Relaxed structures from a DFT study of gaseous ReO2F2; name: difluorodioxorhenium

They can include metastable forms and fragments. An ion may have rearranged or come apart. Learned potentials proposed many of the starting structures.

The neutral form of ReO2F2 (2 F, 2 O and 1 Re atoms, doublet), relaxed in ωB97X-D3(BJ):
5
pbc="F F F"
Re -0.123 -0.126 -0.027
O 0.248 -1.647 -0.628
O -1.751 0.108 0.302
F 0.635 1.26 -1.018
F 0.991 0.405 1.371

The cation of ReO2F2 (2 F, 2 O and 1 Re atoms, charge +1, singlet), relaxed in ωB97X-D3(BJ):
5
pbc="F F F"
Re 0.007 0.007 0.002
O 0.234 -1.478 -0.669
O -1.616 0.154 0.229
F 0.549 1.261 -1.157
F 0.825 0.056 1.595

The anion of ReO2F2 (2 F, 2 O and 1 Re atoms, charge -1, singlet), relaxed in ωB97X-D3(BJ):
5
pbc="F F F"
Re -0.133 -0.149 -0.045
O 0.255 -1.793 -0.251
O -1.809 0.044 -0.267
F 0.383 1.627 -0.628
F 1.303 0.271 1.19
